Relaxed structures from a DFT study of the reaction AlCl3(g) → AlCl2* + Cl* (dissociative adsorption; AlCl2 goes to the C atom and Cl to the Si atom) at an atom of a step's edge and the lower terrace's nearest (bare C and bare Si) on otherwise H-covered 4H-SiC(0001) with bilayer steps

They can include metastable forms and reference structures, such as a clean host or a free molecule. Learned potentials proposed many of the starting structures, and made any amorphous part.

A slab (AlC80Cl3H62Si80), relaxed in r2SCAN+rVV10 with the first 96 atoms held:
226
Lattice="12.2996 0 0 0 21.3035 0 0 0 25" pbc="T T F"
H 0 1.775 6
H 3.075 1.775 6
H 6.15 1.775 6
H 9.225 1.775 6
H 1.537 4.438 6
H 4.612 4.438 6
H 7.687 4.438 6
H 10.762 4.438 6
H 0 7.101 6
H 3.075 7.101 6
H 6.15 7.101 6
H 9.225 7.101 6
H 1.537 9.764 6
H 4.612 9.764 6
H 7.687 9.764 6
H 10.762 9.764 6
H 0 12.427 6
H 3.075 12.427 6
H 6.15 12.427 6
H 9.225 12.427 6
H 1.537 15.09 6
H 4.612 15.09 6
H 7.687 15.09 6
H 10.762 15.09 6
H 0 17.753 6
H 3.075 17.753 6
H 6.15 17.753 6
H 9.225 17.753 6
H 1.537 20.416 6
H 4.612 20.416 6
H 7.687 20.416 6
H 10.762 20.416 6
C 0 1.775 7.08
C 3.075 1.775 7.08
C 6.15 1.775 7.08
C 9.225 1.775 7.08
C 1.537 4.438 7.08
C 4.612 4.438 7.08
C 7.687 4.438 7.08
C 10.762 4.438 7.08
C 0 7.101 7.08
C 3.075 7.101 7.08
C 6.15 7.101 7.08
C 9.225 7.101 7.08
C 1.537 9.764 7.08
C 4.612 9.764 7.08
C 7.687 9.764 7.08
C 10.762 9.764 7.08
C 0 12.427 7.08
C 3.075 12.427 7.08
C 6.15 12.427 7.08
C 9.225 12.427 7.08
C 1.537 15.09 7.08
C 4.612 15.09 7.08
C 7.687 15.09 7.08
C 10.762 15.09 7.08
C 0 17.753 7.08
C 3.075 17.753 7.08
C 6.15 17.753 7.08
C 9.225 17.753 7.08
C 1.537 20.416 7.08
C 4.612 20.416 7.08
C 7.687 20.416 7.08
C 10.762 20.416 7.08
Si 0 0 7.707
Si 3.075 0 7.707
Si 6.15 0 7.707
Si 9.225 0 7.707
Si 1.537 2.663 7.707
Si 4.612 2.663 7.707
Si 7.687 2.663 7.707
Si 10.762 2.663 7.707
Si 0 5.326 7.707
Si 3.075 5.326 7.707
Si 6.15 5.326 7.707
Si 9.225 5.326 7.707
Si 1.537 7.989 7.707
Si 4.612 7.989 7.707
Si 7.687 7.989 7.707
Si 10.762 7.989 7.707
Si 0 10.652 7.707
Si 3.075 10.652 7.707
Si 6.15 10.652 7.707
Si 9.225 10.652 7.707
Si 1.537 13.315 7.707
Si 4.612 13.315 7.707
Si 7.687 13.315 7.707
Si 10.762 13.315 7.707
Si 0 15.978 7.707
Si 3.075 15.978 7.707
Si 6.15 15.978 7.707
Si 9.225 15.978 7.707
Si 1.537 18.641 7.707
Si 4.612 18.641 7.707
Si 7.687 18.641 7.707
Si 10.762 18.641 7.707
C -0.001 0.004 9.545
C 3.075 0.003 9.545
C 6.15 0.004 9.545
C 9.224 0.005 9.545
C 1.537 2.645 9.577
C 4.612 2.645 9.577
C 7.686 2.648 9.578
C 10.762 2.647 9.578
C 0 5.294 9.599
C 3.075 5.291 9.592
C 6.147 5.298 9.6
C 9.224 5.295 9.6
C 1.538 7.969 9.6
C 4.609 7.987 9.616
C 7.686 7.966 9.6
C 10.761 7.966 9.602
C 0 10.642 9.612
C 6.145 10.642 9.615
C 9.223 10.643 9.609
C 3.075 10.655 9.641
C 1.536 13.327 9.606
C 4.617 13.33 9.59
C 7.692 13.324 9.588
C 10.764 13.32 9.595
C 3.076 15.997 9.601
C 6.155 15.997 9.593
C 9.226 15.994 9.6
C 12.296 15.996 9.594
C 1.537 18.676 9.649
C 4.613 18.676 9.648
C 7.689 18.676 9.648
C 10.761 18.676 9.648
Si 3.083 12.445 10.112
Si -0.001 1.754 10.172
Si 3.075 1.753 10.172
Si 6.15 1.754 10.172
Si 9.224 1.755 10.172
Si 1.537 4.396 10.227
Si 4.612 4.396 10.228
Si 7.685 4.4 10.23
Si 10.761 4.397 10.23
Si 3.076 7.058 10.224
Si 6.146 7.068 10.238
Si 9.222 7.063 10.236
Si 12.298 7.062 10.235
Si 7.686 9.738 10.249
Si 6.163 12.426 10.191
Si 9.224 12.425 10.209
Si 12.289 12.421 10.214
Si 1.532 15.121 10.216
Si 4.622 15.12 10.213
Si 7.689 15.101 10.215
Si 10.761 15.101 10.215
Si 3.076 17.777 10.246
Si 6.152 17.774 10.244
Si 9.225 17.772 10.245
Si 12.298 17.774 10.244
Si 1.527 9.734 10.264
Si 10.758 9.739 10.25
Si 4.617 9.761 10.318
Si 1.537 20.496 10.258
Si 4.613 20.496 10.258
Si 7.688 20.496 10.258
Si 10.761 20.496 10.258
H 6.154 12.484 11.668
H 9.22 12.465 11.699
H 12.29 12.462 11.703
H 1.508 15.129 11.702
H 4.651 15.125 11.698
H 7.682 15.088 11.704
H 10.768 15.093 11.704
H -0.001 17.73 11.735
H 3.075 17.735 11.737
H 6.151 17.73 11.734
H 9.225 17.735 11.736
C 3.074 1.58 12.047
C 6.15 1.581 12.047
C 9.223 1.582 12.047
C 12.298 1.581 12.047
C 1.535 4.281 12.112
C 4.612 4.282 12.113
C 7.685 4.288 12.116
C 10.759 4.285 12.115
C 3.072 6.957 12.089
C 6.145 6.985 12.122
C 9.222 6.984 12.121
C 12.294 6.976 12.119
C 1.533 9.597 12.132
C 7.681 9.622 12.116
C 10.76 9.625 12.123
C 4.597 9.682 12.216
Si 1.536 0.514 12.348
Si 4.612 0.515 12.348
Si 7.686 0.514 12.348
Si 10.761 0.515 12.347
Cl 3.085 12.727 12.277
H 1.526 10.595 12.586
H 7.676 10.631 12.55
H 10.763 10.636 12.556
Si 3.074 3.356 12.717
Si 6.149 3.357 12.718
Si 9.222 3.358 12.719
Si 12.297 3.356 12.718
Si 1.536 6.07 12.726
Si 4.607 6.072 12.726
Si 7.684 6.081 12.736
Si 10.757 6.075 12.734
Si 3.07 8.708 12.758
Si 12.29 8.746 12.761
Si 6.143 8.761 12.765
Si 9.217 8.762 12.753
Al 4.494 11.225 13.464
H 1.536 21.193 13.696
H 4.612 21.193 13.697
H 7.687 21.194 13.697
H 10.761 21.193 13.696
H -0.001 3.345 14.208
H 3.073 3.345 14.207
H 6.148 3.346 14.208
H 9.222 3.346 14.209
H 1.55 6.086 14.216
H 4.592 6.089 14.216
H 7.685 6.086 14.226
H 10.759 6.082 14.225
H 3.043 8.555 14.231
H 12.285 8.747 14.248
H 9.217 8.764 14.242
Cl 6.234 12.192 14.195
H 6.179 8.735 14.256
Cl 3.129 11.154 15.093

A slab (AlC80Cl3H62Si80), relaxed in r2SCAN+rVV10 with the first 96 atoms held:
226
Lattice="12.2996 0 0 0 21.3035 0 0 0 25" pbc="T T F"
H 0 1.775 6
H 3.075 1.775 6
H 6.15 1.775 6
H 9.225 1.775 6
H 1.537 4.438 6
H 4.612 4.438 6
H 7.687 4.438 6
H 10.762 4.438 6
H 0 7.101 6
H 3.075 7.101 6
H 6.15 7.101 6
H 9.225 7.101 6
H 1.537 9.764 6
H 4.612 9.764 6
H 7.687 9.764 6
H 10.762 9.764 6
H 0 12.427 6
H 3.075 12.427 6
H 6.15 12.427 6
H 9.225 12.427 6
H 1.537 15.09 6
H 4.612 15.09 6
H 7.687 15.09 6
H 10.762 15.09 6
H 0 17.753 6
H 3.075 17.753 6
H 6.15 17.753 6
H 9.225 17.753 6
H 1.537 20.416 6
H 4.612 20.416 6
H 7.687 20.416 6
H 10.762 20.416 6
C 0 1.775 7.08
C 3.075 1.775 7.08
C 6.15 1.775 7.08
C 9.225 1.775 7.08
C 1.537 4.438 7.08
C 4.612 4.438 7.08
C 7.687 4.438 7.08
C 10.762 4.438 7.08
C 0 7.101 7.08
C 3.075 7.101 7.08
C 6.15 7.101 7.08
C 9.225 7.101 7.08
C 1.537 9.764 7.08
C 4.612 9.764 7.08
C 7.687 9.764 7.08
C 10.762 9.764 7.08
C 0 12.427 7.08
C 3.075 12.427 7.08
C 6.15 12.427 7.08
C 9.225 12.427 7.08
C 1.537 15.09 7.08
C 4.612 15.09 7.08
C 7.687 15.09 7.08
C 10.762 15.09 7.08
C 0 17.753 7.08
C 3.075 17.753 7.08
C 6.15 17.753 7.08
C 9.225 17.753 7.08
C 1.537 20.416 7.08
C 4.612 20.416 7.08
C 7.687 20.416 7.08
C 10.762 20.416 7.08
Si 0 0 7.707
Si 3.075 0 7.707
Si 6.15 0 7.707
Si 9.225 0 7.707
Si 1.537 2.663 7.707
Si 4.612 2.663 7.707
Si 7.687 2.663 7.707
Si 10.762 2.663 7.707
Si 0 5.326 7.707
Si 3.075 5.326 7.707
Si 6.15 5.326 7.707
Si 9.225 5.326 7.707
Si 1.537 7.989 7.707
Si 4.612 7.989 7.707
Si 7.687 7.989 7.707
Si 10.762 7.989 7.707
Si 0 10.652 7.707
Si 3.075 10.652 7.707
Si 6.15 10.652 7.707
Si 9.225 10.652 7.707
Si 1.537 13.315 7.707
Si 4.612 13.315 7.707
Si 7.687 13.315 7.707
Si 10.762 13.315 7.707
Si 0 15.978 7.707
Si 3.075 15.978 7.707
Si 6.15 15.978 7.707
Si 9.225 15.978 7.707
Si 1.537 18.641 7.707
Si 4.612 18.641 7.707
Si 7.687 18.641 7.707
Si 10.762 18.641 7.707
C -0.001 0.004 9.545
C 3.075 0.003 9.545
C 6.15 0.004 9.545
C 9.224 0.005 9.545
C 1.537 2.645 9.577
C 4.612 2.645 9.577
C 7.686 2.648 9.578
C 10.762 2.647 9.577
C 0 5.294 9.599
C 3.075 5.291 9.592
C 6.147 5.298 9.6
C 9.224 5.295 9.6
C 1.538 7.969 9.599
C 4.609 7.987 9.616
C 7.686 7.966 9.6
C 10.761 7.966 9.602
C 0.001 10.642 9.612
C 6.145 10.642 9.614
C 9.223 10.643 9.609
C 3.074 10.655 9.641
C 1.536 13.327 9.607
C 4.617 13.33 9.59
C 7.692 13.324 9.588
C 10.764 13.32 9.594
C 3.076 15.997 9.601
C 6.155 15.997 9.593
C 9.226 15.994 9.6
C 12.296 15.996 9.594
C 1.537 18.676 9.648
C 4.613 18.676 9.648
C 7.688 18.676 9.648
C 10.761 18.676 9.648
Si 3.083 12.445 10.11
Si -0.001 1.754 10.172
Si 3.075 1.753 10.172
Si 6.15 1.754 10.172
Si 9.224 1.755 10.172
Si 1.537 4.396 10.227
Si 4.612 4.397 10.228
Si 7.685 4.4 10.23
Si 10.761 4.398 10.23
Si 3.076 7.058 10.224
Si 6.146 7.068 10.238
Si 9.222 7.063 10.236
Si 12.298 7.062 10.235
Si 7.686 9.738 10.249
Si 6.162 12.426 10.191
Si 9.224 12.425 10.209
Si 12.289 12.421 10.214
Si 1.532 15.121 10.216
Si 4.622 15.12 10.213
Si 7.689 15.101 10.215
Si 10.761 15.101 10.215
Si 3.075 17.777 10.246
Si 6.152 17.774 10.244
Si 9.225 17.772 10.245
Si 12.298 17.774 10.244
Si 1.527 9.734 10.264
Si 10.758 9.739 10.25
Si 4.617 9.761 10.319
Si 1.537 20.497 10.258
Si 4.613 20.497 10.258
Si 7.688 20.496 10.258
Si 10.761 20.497 10.258
H 6.154 12.484 11.668
H 9.22 12.465 11.699
H 12.289 12.461 11.703
H 1.508 15.13 11.702
H 4.651 15.125 11.698
H 7.682 15.089 11.704
H 10.768 15.093 11.704
H -0.001 17.73 11.735
H 3.075 17.735 11.737
H 6.151 17.73 11.734
H 9.225 17.735 11.736
C 3.074 1.58 12.047
C 6.15 1.581 12.047
C 9.223 1.582 12.047
C 12.298 1.581 12.047
C 1.535 4.281 12.112
C 4.612 4.282 12.113
C 7.685 4.289 12.116
C 10.759 4.285 12.115
C 3.072 6.957 12.089
C 6.145 6.985 12.122
C 9.222 6.984 12.121
C 12.294 6.975 12.119
C 1.533 9.597 12.132
C 7.68 9.622 12.116
C 10.759 9.625 12.122
C 4.597 9.682 12.216
Si 1.536 0.514 12.348
Si 4.612 0.515 12.348
Si 7.687 0.514 12.348
Si 10.76 0.515 12.348
Cl 3.084 12.726 12.273
H 1.526 10.595 12.586
H 7.675 10.631 12.551
H 10.763 10.636 12.556
Si 3.074 3.356 12.717
Si 6.149 3.357 12.718
Si 9.222 3.358 12.719
Si 12.297 3.356 12.718
Si 1.536 6.071 12.726
Si 4.607 6.072 12.725
Si 7.683 6.081 12.736
Si 10.757 6.075 12.734
Si 3.07 8.708 12.758
Si 12.29 8.746 12.76
Si 6.143 8.761 12.765
Si 9.217 8.762 12.753
Al 4.493 11.225 13.463
H 1.536 21.194 13.697
H 4.612 21.194 13.697
H 7.687 21.194 13.697
H 10.76 21.194 13.697
H -0.001 3.346 14.208
H 3.073 3.346 14.207
H 6.147 3.346 14.208
H 9.222 3.346 14.209
H 1.55 6.087 14.216
H 4.592 6.088 14.216
H 7.684 6.086 14.226
H 10.758 6.083 14.225
H 3.044 8.556 14.231
H 12.284 8.747 14.248
H 9.217 8.764 14.242
Cl 6.234 12.192 14.193
H 6.178 8.736 14.256
Cl 3.128 11.155 15.091
